Relaxed point defects in TeAl2O6 (P42/mnm)

Each is one defect in a periodic cell, named by the atoms that it adds and removes. Nearby atoms may have rearranged, and its site needn't be the most stable one. Unless it was free, the lattice is the bulk crystal's, which may come from another functional.

O in place of one Te atom (Al20O61Te9, charge -2, atomic moments summing to 1.7 μB), loosely relaxed in r2SCAN:
90
Lattice="4.4551 0 8.724 4.4551 -8.9103 0 8.9103 4.4551 0" pbc="T T T"
O 5.841 -7.484 0.01
O 7.574 -5.802 0
Te 4.44 -4.457 0.001
O 10.235 -3.068 0.002
Te 4.46 0.009 0
Al 6.64 -6.735 1.41
Al 2.189 -2.155 1.415
Al 6.692 -2.225 1.434
Al 11.144 -2.237 1.447
O 8.039 0.91 1.449
Al 6.698 2.288 1.444
O 5.329 -5.31 1.469
O 9.791 -5.302 1.471
O 3.578 -3.575 1.459
O 8.031 -3.577 1.461
O 5.364 -0.854 1.457
O 9.774 -0.863 1.457
O 3.615 0.877 1.473
O 9.822 3.521 1.57
O 12.382 -3.483 1.669
Al 13.383 -4.454 2.775
O 5.832 -7.561 2.91
O 7.57 -5.822 2.896
O 12.007 -5.819 2.908
Al 8.903 -4.454 2.92
Al 4.453 -4.446 2.92
O 5.819 -3.1 2.887
O 10.188 -3.049 2.932
O 3.164 -1.376 2.903
O 7.579 -1.36 2.888
O 11.98 -1.303 2.92
Al 4.474 0.001 2.934
Al 8.92 0.006 2.919
O 10.285 1.33 2.898
O 5.808 1.367 2.894
O 5.359 -0.86 4.333
Te 11.14 2.241 4.336
O 8.067 -8.074 4.395
Te 6.704 -6.705 4.358
Te 11.133 -6.681 4.371
O 5.328 -5.332 4.355
O 9.772 -5.305 4.365
O 8.033 -3.63 4.359
O 12.493 -3.59 4.358
Te 6.696 -2.233 4.359
Te 11.141 -2.228 4.362
O 9.79 -0.844 4.362
O 8.043 0.855 4.361
O 12.515 0.865 4.361
O 9.771 3.593 4.357
O 12.003 -5.816 5.834
Al 8.909 -4.454 5.811
Al 13.35 -4.457 5.772
O 5.852 -3.163 5.787
O 10.257 -3.089 5.832
O 14.711 -3.097 5.824
O 7.651 -1.407 5.783
O 12.015 -1.346 5.827
Al 8.925 -0.007 5.793
Al 13.374 0.003 5.787
O 5.791 1.368 5.824
O 10.262 1.35 5.804
O 12.014 3.077 5.799
O 7.579 -5.858 5.856
Al 4.533 -0.081 5.879
O 5.451 -0.942 7.069
O 14.217 -5.319 7.225
O 12.487 -3.567 7.246
O 14.228 -0.874 7.25
O 8.071 0.877 7.245
O 12.492 0.881 7.248
Al 11.12 2.236 7.227
O 7.898 -8.215 7.289
Al 11.101 -6.744 7.325
O 9.791 -5.314 7.264
O 8.036 -3.579 7.255
Al 6.661 -2.179 7.273
Al 11.144 -2.222 7.284
Al 15.559 -2.236 7.305
O 9.818 -0.853 7.263
O 17.172 -4.486 8.48
O 11.906 3.176 8.624
O 7.526 -5.82 8.709
Te 13.36 -4.452 8.713
O 10.277 -3.082 8.721
O 7.603 -1.381 8.719
O 12.013 -1.352 8.721
Te 13.38 0.03 8.716
O 14.761 1.343 8.708
O 10.298 1.402 8.716

O in place of one Te atom (Al20O61Te9, charge -4), loosely relaxed in r2SCAN:
90
Lattice="4.4551 0 8.724 4.4551 -8.9103 0 8.9103 4.4551 0" pbc="T T T"
O 12.346 -4.362 0.029
O 3.165 -1.404 0.004
Te 4.437 0.001 0.009
Te 8.945 0.015 -0.001
O 10.33 1.304 0.001
O 5.815 1.363 0.005
O 7.545 2.998 0.02
Al 6.633 -6.744 1.376
Al 11.157 -2.254 1.431
Al 2.175 -2.157 1.442
Al 6.697 -2.221 1.44
O 5.342 -5.277 1.476
O 9.821 -5.289 1.477
O 3.587 -3.569 1.461
O 8.041 -3.564 1.472
O 5.366 -0.866 1.466
O 9.793 -0.88 1.472
O 8.04 0.847 1.474
O 3.626 0.869 1.499
Al 6.703 2.242 1.453
O 12.372 -3.581 1.574
O 9.874 3.464 1.638
Al 13.434 -4.509 2.724
O 5.81 -7.54 2.891
O 7.568 -5.812 2.87
O 12.012 -5.841 2.92
Al 8.905 -4.454 2.914
Al 4.458 -4.431 2.915
O 5.823 -3.085 2.894
O 10.206 -3.057 2.918
O 3.207 -1.411 2.941
O 7.585 -1.356 2.898
O 12.01 -1.338 2.897
Al 8.939 -0.007 2.931
O 10.33 1.263 2.949
O 5.816 1.356 2.906
Al 4.476 -0.008 2.955
Te 6.7 -6.698 4.335
O 5.32 -5.322 4.326
O 8.052 -3.597 4.339
O 12.486 -3.617 4.332
Te 11.16 -2.243 4.35
O 8.055 -8.055 4.368
O 9.778 -5.297 4.361
Te 6.691 -2.214 4.375
O 9.809 -0.864 4.372
O 5.368 -0.842 4.357
O 8.069 0.848 4.369
O 12.526 0.848 4.378
Te 6.694 2.229 4.38
Te 11.152 2.235 4.361
O 9.784 3.588 4.377
O 7.536 -5.768 5.789
O 12.025 -5.808 5.843
Al 13.369 -4.451 5.768
Al 8.895 -4.433 5.797
O 5.876 -3.189 5.781
O 10.268 -3.089 5.822
O 14.651 -3.048 5.776
O 7.671 -1.411 5.788
O 12.031 -1.36 5.819
Al 8.945 -0.011 5.807
Al 13.398 -0.009 5.787
O 10.281 1.344 5.836
O 5.821 1.381 5.817
O 12.022 3.07 5.82
Al 4.509 -0.035 6.008
O 7.93 -7.986 7.108
O 5.425 -0.976 7.081
O 9.791 -5.277 7.232
O 14.281 -5.287 7.238
O 12.496 -3.565 7.231
O 14.246 -0.878 7.246
O 8.083 0.868 7.235
Al 11.087 -6.742 7.342
O 8.038 -3.564 7.259
Al 15.618 -2.253 7.258
Al 11.15 -2.226 7.283
Al 6.625 -2.15 7.292
O 9.822 -0.87 7.27
O 12.498 0.851 7.255
Al 11.169 2.255 7.286
O 10.353 -7.437 8.722
O 7.526 -5.801 8.718
O 12.071 -5.774 8.717
Te 8.904 -4.461 8.718
Te 13.386 -4.432 8.713
O 10.292 -3.083 8.721
O 14.647 -2.999 8.713
O 12.027 -1.367 8.721

O in place of one Te atom (Al20O61Te9, charge -1, atomic moments summing to 2.5 μB), loosely relaxed in r2SCAN:
90
Lattice="4.4551 0 8.724 4.4551 -8.9103 0 8.9103 4.4551 0" pbc="T T T"
O 5.862 -7.508 0.012
O 7.579 -5.801 0.003
Te 4.467 -4.484 0.006
O 10.245 -3.068 0.004
Te 4.468 0.019 0
Al 6.648 -6.737 1.403
Al 2.237 -2.194 1.417
Al 6.692 -2.226 1.427
Al 11.12 -2.213 1.442
O 8.04 0.922 1.444
Al 6.689 2.289 1.446
O 5.341 -5.318 1.481
O 9.792 -5.3 1.472
O 3.593 -3.582 1.455
O 8.032 -3.574 1.463
O 5.358 -0.861 1.454
O 9.77 -0.852 1.458
O 3.618 0.876 1.474
O 9.81 3.492 1.579
O 12.397 -3.463 1.69
Al 13.386 -4.45 2.834
O 5.83 -7.561 2.909
O 7.564 -5.82 2.894
O 12.016 -5.818 2.906
Al 8.9 -4.456 2.92
Al 4.462 -4.447 2.921
O 5.821 -3.089 2.897
O 10.195 -3.054 2.926
O 3.164 -1.375 2.9
O 7.575 -1.354 2.887
O 11.992 -1.316 2.913
Al 4.476 0.002 2.927
Al 8.912 0.013 2.916
O 5.813 1.365 2.899
O 10.271 1.355 2.882
Te 11.139 2.244 4.333
O 8.059 -8.063 4.376
Te 6.694 -6.694 4.358
O 5.334 -5.308 4.363
O 9.775 -5.314 4.363
O 8.029 -3.626 4.367
O 12.494 -3.592 4.36
Te 6.704 -2.219 4.361
Te 11.14 -2.229 4.359
O 5.352 -0.854 4.351
O 9.791 -0.839 4.357
O 8.045 0.855 4.362
O 12.507 0.863 4.357
Te 6.683 2.225 4.374
O 9.774 3.596 4.359
O 12.001 -5.821 5.838
Al 8.924 -4.466 5.807
Al 13.348 -4.455 5.781
O 5.824 -3.105 5.816
O 10.258 -3.089 5.827
O 14.705 -3.091 5.82
O 7.64 -1.395 5.801
O 12.01 -1.346 5.823
Al 4.478 -0.029 5.833
Al 8.931 -0.003 5.793
Al 13.36 0.003 5.792
O 5.792 1.349 5.836
O 10.268 1.354 5.8
O 12.015 3.083 5.793
O 7.579 -5.854 5.852
O 5.382 -1.062 7.029
O 14.214 -5.318 7.224
O 12.488 -3.562 7.248
O 14.231 -0.863 7.249
O 8.073 0.873 7.242
O 12.488 0.89 7.246
Al 11.113 2.243 7.227
O 7.889 -8.217 7.272
Al 11.114 -6.743 7.336
O 9.802 -5.326 7.259
O 8.059 -3.602 7.257
Al 6.744 -2.249 7.287
Al 11.144 -2.224 7.286
Al 15.553 -2.226 7.299
O 9.813 -0.858 7.265
O 17.139 -4.472 8.471
O 11.902 3.191 8.614
O 7.533 -5.827 8.711
Te 13.362 -4.449 8.711
O 10.279 -3.089 8.721
O 7.572 -1.361 8.711
O 12.012 -1.349 8.72
Te 13.37 0.035 8.712
O 14.77 1.342 8.713
O 10.301 1.406 8.716

O in place of one Te atom (Al20O61Te9, charge -3, atomic moments summing to 0.9 μB), loosely relaxed in r2SCAN:
90
Lattice="4.4551 0 8.724 4.4551 -8.9103 0 8.9103 4.4551 0" pbc="T T T"
Te 4.438 -4.453 0.004
Te 4.444 0.007 0
Te 8.916 0.028 0.001
Al 6.591 -6.758 1.394
Al 6.686 -2.223 1.434
Al 11.15 -2.249 1.448
Al 2.138 -2.126 1.434
Al 6.736 2.303 1.412
O 5.315 -5.303 1.479
O 9.77 -5.313 1.479
O 3.571 -3.567 1.459
O 8.033 -3.576 1.454
O 5.344 -0.872 1.46
O 9.778 -0.881 1.455
O 3.585 0.866 1.474
O 8.04 0.873 1.474
O 9.831 3.506 1.606
O 12.378 -3.476 1.688
Al 13.393 -4.491 2.733
O 5.823 -7.56 2.916
O 7.555 -5.818 2.888
O 11.99 -5.817 2.916
Al 8.897 -4.462 2.918
Al 4.441 -4.437 2.924
O 5.822 -3.106 2.888
O 10.188 -3.058 2.932
O 3.166 -1.388 2.93
O 7.579 -1.371 2.89
O 11.969 -1.285 2.927
Al 4.463 -0.001 2.923
Al 8.928 -0.007 2.929
O 10.305 1.283 2.933
O 5.805 1.358 2.888
O 5.359 -0.866 4.315
O 8.07 -8.065 4.385
Te 6.701 -6.702 4.351
Te 11.127 -6.684 4.357
O 5.313 -5.342 4.355
O 9.759 -5.31 4.365
O 8.039 -3.626 4.351
O 12.497 -3.588 4.372
Te 6.695 -2.238 4.362
Te 11.15 -2.237 4.355
O 9.786 -0.862 4.375
O 8.045 0.851 4.364
O 12.522 0.874 4.378
Te 11.124 2.24 4.355
O 9.759 3.585 4.375
O 7.562 -5.832 5.843
O 11.989 -5.815 5.831
Al 13.347 -4.466 5.774
Al 8.903 -4.444 5.806
O 5.865 -3.191 5.778
O 10.258 -3.09 5.83
O 14.731 -3.109 5.833
O 7.654 -1.412 5.777
O 12.009 -1.351 5.83
Al 8.929 -0.002 5.799
Al 13.372 -0.003 5.788
O 10.278 1.346 5.831
O 5.791 1.367 5.811
O 12.004 3.103 5.809
Al 4.548 -0.099 5.854
O 5.437 -0.98 7.011
O 9.778 -5.291 7.246
O 14.212 -5.325 7.227
O 8.053 0.867 7.236
O 12.497 0.863 7.244
O 8.017 -8.085 7.263
Al 11.082 -6.734 7.312
O 8.029 -3.574 7.258
O 12.487 -3.569 7.251
Al 6.64 -2.171 7.279
Al 11.138 -2.221 7.286
Al 15.556 -2.211 7.299
O 9.8 -0.87 7.26
O 14.223 -0.879 7.253
Al 11.168 2.265 7.284
O 17.419 -4.209 8.415
O 10.274 -7.464 8.695
O 7.522 -5.814 8.71
O 12.012 -5.808 8.722
Te 13.367 -4.469 8.712
O 10.277 -3.083 8.722
O 14.708 -3.082 8.712
O 7.593 -1.386 8.715
O 12.007 -1.357 8.722
O 14.76 1.327 8.713
O 10.27 1.365 8.722
O 11.913 3.098 8.682

O in place of one Te atom (Al20O61Te9, charge +1, atomic moments summing to 2.4 μB), loosely relaxed in r2SCAN:
90
Lattice="4.4551 0 8.724 4.4551 -8.9103 0 8.9103 4.4551 0" pbc="T T T"
O 3.075 -5.804 0.013
Te 8.915 -4.438 0.004
O 5.855 1.411 0.003
O 7.481 3.249 0.138
O 12.657 -4.507 0.248
Al 6.711 -6.669 1.435
O 5.341 -5.359 1.434
O 12.409 -3.787 1.403
Al 2.296 -2.263 1.427
Al 6.694 -2.22 1.431
Al 11.061 -2.153 1.421
O 3.591 0.876 1.448
O 9.779 -5.319 1.482
O 3.616 -3.591 1.462
O 8.05 -3.56 1.463
O 5.344 -0.857 1.453
O 9.754 -0.844 1.466
O 8.034 0.928 1.452
Al 6.613 2.201 1.526
O 9.826 3.377 1.679
O 5.795 -7.572 2.865
O 7.556 -5.817 2.892
O 12.019 -5.834 2.923
Al 4.484 -4.464 2.912
Al 8.907 -4.45 2.928
Al 13.424 -4.521 2.944
O 5.822 -3.096 2.889
O 10.271 -3.098 2.875
O 3.181 -1.394 2.909
O 12.047 -1.402 2.852
O 7.56 -1.34 2.888
Al 4.464 -0.015 2.931
Al 8.901 0.011 2.925
O 5.796 1.348 2.932
O 10.278 1.355 2.896
O 8.036 -8.065 4.346
Te 6.673 -6.703 4.344
O 5.33 -5.317 4.342
O 12.508 -3.619 4.329
Te 11.156 -2.238 4.343
O 9.806 -0.856 4.338
O 9.785 -5.318 4.366
O 8.054 -3.592 4.354
Te 6.694 -2.216 4.355
O 5.338 -0.85 4.361
O 12.502 0.84 4.353
O 8.059 0.859 4.365
Te 6.694 2.226 4.39
Te 11.173 2.233 4.357
O 9.811 3.593 4.398
O 7.553 -5.798 5.805
O 12.035 -5.802 5.839
Al 8.927 -4.449 5.79
Al 13.376 -4.44 5.803
O 5.817 -3.105 5.816
O 10.284 -3.102 5.814
O 14.667 -3.06 5.806
O 7.611 -1.377 5.81
O 12.024 -1.355 5.811
Al 4.475 0.013 5.819
Al 8.928 -0.018 5.784
Al 13.369 0.002 5.785
O 5.841 1.347 5.837
O 10.272 1.349 5.806
O 12.028 3.099 5.844
O 8.065 -7.801 7.037
O 5.305 -1.006 7.116
O 8.059 -3.587 7.249
Al 11.1 2.21 7.229
Al 11.168 -6.665 7.284
O 9.793 -5.353 7.264
O 14.287 -5.302 7.271
O 12.511 -3.57 7.258
Al 6.711 -2.239 7.275
Al 11.154 -2.225 7.275
Al 15.553 -2.172 7.268
O 9.806 -0.859 7.256
O 14.218 -0.85 7.253
O 8.056 0.882 7.262
O 12.497 0.937 7.269
O 10.387 -7.594 8.72
O 12.038 -5.796 8.72
Te 8.923 -4.462 8.712
O 10.286 -3.09 8.716
O 14.751 -3.082 8.714
O 7.536 -1.343 8.714
O 12.007 -1.34 8.714
Te 8.93 0.005 8.715
Te 13.36 0.039 8.719
O 14.774 1.333 8.716

Al in place of one O atom (Al21O59Te10, charge +1), loosely relaxed in r2SCAN:
90
Lattice="4.4551 0 8.724 4.4551 -8.9103 0 8.9103 4.4551 0" pbc="T T T"
O 5.87 -7.522 0.015
O 2.98 -5.895 0.009
O 10.279 -3.13 0.017
O 7.551 3.175 0.044
Al 6.89 -6.573 1.373
O 9.747 -5.35 1.418
O 8.039 -3.567 1.443
Al 2.3 -2.277 1.442
Al 6.707 -2.178 1.393
Al 10.981 -2.14 1.395
O 8.028 0.935 1.434
Al 6.618 2.201 1.409
O 5.334 -0.844 1.457
O 9.733 -0.819 1.477
O 3.561 0.873 1.469
O 9.84 3.561 1.47
O 3.571 -3.553 1.568
O 12.704 -3.527 1.68
O 5.375 -5.734 1.934
O 7.677 -5.872 2.894
O 11.895 -5.878 2.868
Al 13.272 -4.875 2.891
Al 8.895 -4.486 2.884
Al 4.506 -4.208 2.928
O 5.885 -3.079 2.87
O 10.242 -3.107 2.873
O 3.096 -1.321 2.915
O 7.562 -1.317 2.879
O 11.901 -1.335 2.913
Al 4.489 -0.041 2.925
Al 8.851 0.065 2.894
O 5.785 1.31 2.882
O 10.217 1.413 2.921
Al 13.409 -2.281 3.028
O 12.627 -3.473 4.219
O 5.114 -5.387 4.322
O 9.777 -5.324 4.313
O 8.085 -3.58 4.323
O 9.697 -0.813 4.347
O 8.019 0.885 4.345
O 9.797 3.652 4.332
O 8.171 -8.113 4.398
Te 6.743 -6.857 4.353
Te 6.732 -2.218 4.353
Te 10.951 -2.195 4.394
O 5.336 -0.918 4.363
O 12.504 0.916 4.379
Te 6.606 2.181 4.367
Te 11.149 2.245 4.371
O 12.037 -5.792 5.725
O 7.493 -5.836 5.754
Al 8.859 -4.519 5.757
Al 13.4 -4.436 5.811
O 5.845 -3.138 5.782
O 10.245 -3.136 5.826
O 7.571 -1.344 5.827
O 11.932 -1.338 5.788
Al 4.499 -0.067 5.826
Al 13.349 -0.003 5.789
Al 8.87 0.064 5.806
O 5.855 1.264 5.829
O 10.245 1.393 5.811
O 11.995 3.13 5.839
O 14.746 -3.164 5.933
O 9.794 -5.43 6.99
Al 11.122 -6.648 7.227
O 8.036 -3.626 7.196
O 12.499 -3.547 7.216
O 14.208 -0.865 7.236
O 9.784 -0.821 7.218
O 12.498 0.932 7.236
O 8.091 -8.033 7.282
O 14.207 -5.355 7.261
Al 6.736 -2.283 7.272
Al 11.15 -2.178 7.293
Al 15.585 -2.224 7.287
O 5.359 -0.909 7.28
O 8.031 0.916 7.269
Al 11.134 2.261 7.289
Te 9.002 -4.519 8.641
O 11.947 -5.729 8.654
Te 13.354 -4.422 8.692
O 10.336 -2.929 8.685
O 7.564 -1.374 8.712
O 12.034 -1.29 8.704
Te 4.532 0.027 8.722
Te 8.907 -0.011 8.705
Te 13.371 0.056 8.697
O 10.269 1.37 8.705
O 14.759 1.366 8.721

Al in place of one O atom (Al21O59Te10, charge +3), loosely relaxed in r2SCAN:
90
Lattice="4.4551 0 8.724 4.4551 -8.9103 0 8.9103 4.4551 0" pbc="T T T"
O 5.849 -7.586 0.02
O 3.04 -5.858 0.011
O 10.351 -3.134 0.011
O 3.08 -1.389 0.026
O 5.813 1.302 0.014
O 10.292 1.354 0.032
O 7.534 3.062 0.034
Te 8.898 4.428 0.016
O 7.444 -5.667 0.097
O 5.917 -3.292 0.181
Al 6.807 -6.866 1.368
O 9.805 -5.375 1.449
O 8.158 -3.499 1.444
Al 6.672 2.127 1.446
O 5.243 -5.453 1.504
O 3.566 -3.622 1.484
O 12.542 -3.576 1.523
Al 11.125 -2.257 1.476
Al 2.212 -2.229 1.475
Al 6.728 -1.904 1.464
O 5.282 -0.891 1.481
O 9.767 -0.924 1.471
O 3.579 0.809 1.512
O 8.034 0.814 1.47
O 9.792 3.612 1.528
Al 6.667 -4.411 1.609
O 7.488 -5.656 2.664
O 5.913 -3.198 2.795
O 11.927 -5.908 2.906
Al 13.17 -4.654 2.932
O 10.303 -3.169 2.921
O 3.095 -1.387 2.916
O 11.942 -1.373 2.92
Al 8.945 -0.013 2.946
O 5.801 1.262 2.908
O 10.261 1.331 2.914
Al 4.275 -4.502 3.009
Al 9.047 -4.515 2.953
O 7.567 -1.339 2.951
Al 4.446 -0.059 2.983
O 8.084 -3.625 4.339
O 12.548 -3.598 4.328
O 9.758 3.605 4.329
O 8.103 -8.1 4.391
Te 6.522 -6.854 4.352
O 9.743 -5.42 4.37
O 5.25 -5.295 4.357
Te 6.725 -2.27 4.406
Te 11.122 -2.268 4.402
O 5.321 -0.978 4.364
O 9.762 -0.917 4.386
O 8.062 0.836 4.384
O 12.488 0.88 4.398
Te 6.648 2.12 4.393
Te 11.119 2.219 4.385
O 7.478 -5.876 5.743
O 11.967 -5.831 5.826
Al 8.862 -4.55 5.777
Al 13.336 -4.498 5.798
O 5.837 -3.148 5.837
O 12.004 -1.395 5.85
Al 4.439 -0.051 5.82
Al 8.918 -0.033 5.815
Al 13.37 -0.029 5.815
O 10.257 1.317 5.838
O 11.982 3.087 5.849
O 10.285 -3.193 5.855
O 14.67 -3.187 5.934
O 7.56 -1.372 5.857
O 5.812 1.276 5.867
O 8.021 -3.586 7.244
Al 15.592 -2.262 7.248
O 8.055 -8.047 7.288
Al 11.098 -6.697 7.28
O 9.711 -5.382 7.283
O 14.214 -5.439 7.25
O 12.509 -3.629 7.296
Al 11.168 -2.286 7.295
Al 6.657 -2.223 7.301
O 9.761 -0.968 7.296
O 5.309 -0.915 7.291
O 14.248 -0.903 7.276
O 8.047 0.891 7.298
O 12.517 0.86 7.271
Al 11.161 2.162 7.292
Te 8.773 -4.501 8.694
Te 13.506 -4.47 8.679
O 11.988 -1.356 8.698
Te 8.896 -0.042 8.716
Te 13.401 -0.009 8.722

Al in place of one O atom (Al21O59Te10, charge +5), loosely relaxed in r2SCAN:
90
Lattice="4.4551 0 8.724 4.4551 -8.9103 0 8.9103 4.4551 0" pbc="T T T"
O 3.052 -5.838 0.026
O 3.062 -1.38 0.006
Te 8.946 -0.008 0.02
O 5.788 1.301 0.002
O 10.293 1.348 0.028
O 7.493 3.061 0.045
Te 8.865 4.4 0.005
O 10.338 -3.142 0.06
O 7.439 -5.67 0.157
O 5.952 -3.293 0.199
Al 6.755 -6.966 1.246
Al 6.645 2.096 1.444
O 5.215 -5.463 1.474
O 9.756 -5.41 1.496
O 3.577 -3.59 1.465
O 8.157 -3.586 1.532
O 12.559 -3.564 1.518
Al 2.208 -2.223 1.461
Al 11.163 -2.218 1.49
Al 6.708 -1.934 1.451
O 5.276 -0.907 1.459
O 9.775 -0.923 1.485
O 3.556 0.773 1.473
O 8.021 0.809 1.48
O 9.793 3.626 1.522
Al 6.656 -4.472 1.606
O 7.242 -5.984 2.759
O 5.9 -3.26 2.813
O 11.893 -5.911 2.895
Al 13.144 -4.678 2.922
O 10.377 -3.115 2.932
O 3.091 -1.39 2.914
O 7.546 -1.361 2.942
O 11.991 -1.332 2.926
Al 4.432 -0.08 2.925
Al 8.943 -0.019 2.944
O 5.755 1.252 2.908
O 10.266 1.326 2.909
Al 4.28 -4.445 2.97
Al 9.179 -4.397 2.968
O 7.947 -8.034 4.312
O 5.306 -5.378 4.347
O 8.065 -3.673 4.318
O 12.595 -3.565 4.315
O 9.762 3.618 4.313
O 9.706 -5.424 4.358
Te 6.708 -2.261 4.398
Te 11.183 -2.212 4.408
O 5.275 -0.957 4.355
O 9.774 -0.917 4.384
O 8.046 0.825 4.373
O 12.52 0.864 4.404
Te 6.633 2.103 4.372
Te 11.114 2.21 4.377
Te 6.734 -6.604 4.55
O 11.945 -5.834 5.8
Al 13.337 -4.506 5.778
Al 8.976 -4.44 5.803
O 5.844 -3.175 5.819
O 10.346 -3.167 5.839
O 7.546 -1.375 5.839
Al 4.421 -0.088 5.831
Al 8.916 -0.033 5.802
O 5.739 1.281 5.826
O 10.26 1.313 5.827
O 11.968 3.093 5.831
O 7.592 -5.768 5.931
O 14.719 -3.114 5.873
O 12.052 -1.376 5.866
Al 13.352 -0.003 5.855
Al 11.069 -6.715 7.228
O 14.227 -5.42 7.237
O 8.07 -3.531 7.245
O 8.008 -8.066 7.278
O 9.764 -5.333 7.292
O 12.545 -3.629 7.298
Al 11.199 -2.276 7.308
Al 6.653 -2.226 7.299
O 9.772 -0.977 7.276
O 5.276 -0.942 7.28
O 14.252 -0.905 7.287
O 8.035 0.889 7.271
O 12.515 0.865 7.291
Al 11.15 2.152 7.287
Al 15.584 -2.257 7.358
O 10.257 -7.607 8.654
Te 8.787 -4.475 8.686
Te 13.509 -4.498 8.694
O 12.016 -1.38 8.715
Te 8.892 -0.061 8.683

Al in place of one O atom (Al21O59Te10, charge -1), loosely relaxed in r2SCAN:
90
Lattice="4.4551 0 8.724 4.4551 -8.9103 0 8.9103 4.4551 0" pbc="T T T"
O 5.891 -7.531 0.005
O 7.56 -1.283 0.018
Te 0.075 0.037 0.002
O 10.286 1.385 0.017
O 7.561 3.171 0.038
Al 6.937 -6.543 1.383
O 9.739 -5.368 1.362
O 7.966 -3.607 1.388
Al 2.306 -2.271 1.449
Al 6.679 -2.197 1.406
Al 10.972 -2.123 1.399
Al 6.622 2.218 1.404
O 3.617 -3.487 1.526
O 5.322 -0.83 1.474
O 9.713 -0.795 1.466
O 3.557 0.882 1.488
O 8.014 0.94 1.453
O 9.868 3.558 1.47
O 12.702 -3.564 1.612
O 5.435 -5.797 1.949
O 10.146 -3.104 2.657
O 11.972 -1.243 2.708
Al 8.938 -4.427 2.836
O 11.915 -5.872 2.854
O 7.752 -5.833 2.885
Al 13.335 -4.903 2.905
Al 4.44 -4.293 2.901
O 5.849 -3.116 2.887
O 3.116 -1.332 2.929
O 7.532 -1.334 2.885
Al 4.493 -0.035 2.947
Al 8.85 0.049 2.91
O 5.78 1.339 2.885
O 10.249 1.374 2.909
Al 13.331 -2.296 2.985
O 12.956 -3.613 4.097
Te 6.75 -6.832 4.319
O 5.079 -5.423 4.337
O 9.818 -5.252 4.319
O 8.093 -3.571 4.326
O 8.007 0.912 4.347
O 8.202 -8.104 4.414
Te 11.063 -6.692 4.366
Te 6.712 -2.248 4.365
O 5.344 -0.921 4.369
O 9.641 -0.777 4.372
O 12.518 0.881 4.381
Te 11.182 2.189 4.379
O 9.848 3.51 4.351
Te 10.879 -2.237 4.48
O 7.505 -5.818 5.74
O 12.042 -5.767 5.726
Al 8.87 -4.477 5.79
Al 13.454 -4.422 5.752
O 5.827 -3.158 5.793
O 7.547 -1.351 5.84
Al 4.505 -0.064 5.83
Al 13.301 -0.072 5.812
Al 8.858 0.067 5.816
O 5.862 1.279 5.821
O 10.271 1.358 5.838
O 12.026 3.104 5.841
O 14.793 -3.17 5.934
O 10.069 -3.054 6.041
O 11.903 -1.251 5.972
O 9.768 -5.445 7.01
Al 11.115 -6.638 7.223
O 14.219 -5.356 7.234
O 12.493 -3.559 7.181
O 8.104 -8.033 7.273
O 7.965 -3.669 7.258
Al 6.714 -2.291 7.282
Al 11.116 -2.166 7.325
Al 15.588 -2.214 7.27
O 5.363 -0.904 7.283
O 9.744 -0.798 7.255
O 14.22 -0.847 7.26
O 8.02 0.934 7.271
O 12.516 0.97 7.266
Al 11.141 2.263 7.29
O 11.963 -5.741 8.629
O 7.434 -5.899 8.707
Te 8.983 -4.53 8.67
Te 13.359 -4.403 8.658
O 14.721 -3.108 8.693
O 10.296 -2.921 8.712
O 7.545 -1.353 8.715
Te 8.893 0.004 8.72
Te 13.355 0.061 8.706
O 10.266 1.374 8.71

Al in place of one O atom (Al21O59Te10, charge +2, atomic moments summing to 0.9 μB), loosely relaxed in r2SCAN:
90
Lattice="4.4551 0 8.724 4.4551 -8.9103 0 8.9103 4.4551 0" pbc="T T T"
O 5.874 -7.522 0.024
O 3.026 -5.862 0.019
O 10.309 -3.114 0.014
O 7.553 3.173 0.046
Al 6.909 -6.575 1.355
O 9.755 -5.344 1.425
O 8.055 -3.562 1.443
Al 2.272 -2.261 1.434
Al 6.718 -2.19 1.412
Al 10.982 -2.146 1.407
O 5.332 -0.87 1.449
O 8.022 0.921 1.435
Al 6.619 2.197 1.412
O 3.597 -3.573 1.506
O 9.731 -0.83 1.466
O 3.568 0.868 1.473
O 9.83 3.57 1.477
O 12.704 -3.5 1.667
O 5.339 -5.635 1.809
O 7.646 -5.851 2.881
O 11.891 -5.875 2.873
Al 13.26 -4.856 2.896
Al 8.899 -4.483 2.893
Al 4.503 -4.182 2.94
O 5.884 -3.072 2.875
O 10.253 -3.111 2.88
O 3.11 -1.354 2.905
O 7.566 -1.321 2.886
O 11.904 -1.319 2.901
Al 4.494 -0.052 2.922
Al 8.855 0.056 2.898
O 5.785 1.307 2.885
O 10.236 1.392 2.91
Al 13.423 -2.251 2.97
O 12.641 -3.452 4.201
Te 6.747 -6.849 4.341
O 5.128 -5.387 4.279
O 9.765 -5.334 4.334
O 8.087 -3.577 4.332
O 9.792 3.646 4.328
O 8.156 -8.116 4.384
Te 6.736 -2.214 4.363
Te 10.967 -2.2 4.398
O 5.342 -0.91 4.369
O 9.704 -0.825 4.353
O 8.023 0.885 4.353
O 12.5 0.91 4.378
Te 6.608 2.178 4.371
Te 11.144 2.241 4.373
O 12.013 -5.775 5.74
O 7.501 -5.832 5.755
Al 8.861 -4.513 5.762
Al 13.399 -4.434 5.808
O 10.257 -3.152 5.832
O 5.843 -3.143 5.783
O 11.944 -1.351 5.793
O 7.571 -1.346 5.838
Al 4.491 -0.059 5.823
Al 13.352 -0.011 5.786
Al 8.879 0.05 5.812
O 5.832 1.296 5.844
O 10.246 1.385 5.813
O 11.995 3.128 5.836
O 14.746 -3.152 5.91
O 9.77 -5.403 7.108
Al 11.14 -6.655 7.24
O 8.024 -3.617 7.215
O 12.509 -3.545 7.225
O 9.781 -0.857 7.234
O 14.213 -0.872 7.242
O 12.493 0.918 7.235
O 8.09 -8.019 7.285
O 14.222 -5.342 7.259
Al 6.706 -2.264 7.274
Al 11.144 -2.21 7.297
Al 15.59 -2.224 7.274
O 5.351 -0.9 7.278
O 8.036 0.906 7.268
Al 11.135 2.258 7.288
O 11.97 -5.73 8.648
Te 8.93 -4.488 8.656
Te 13.376 -4.417 8.694
O 10.317 -3.037 8.714
O 7.556 -1.377 8.716
O 12.011 -1.322 8.705
Te 4.528 0.026 8.72
Te 8.909 -0.014 8.707
Te 13.353 0.041 8.696
O 10.269 1.367 8.705
O 14.749 1.359 8.723
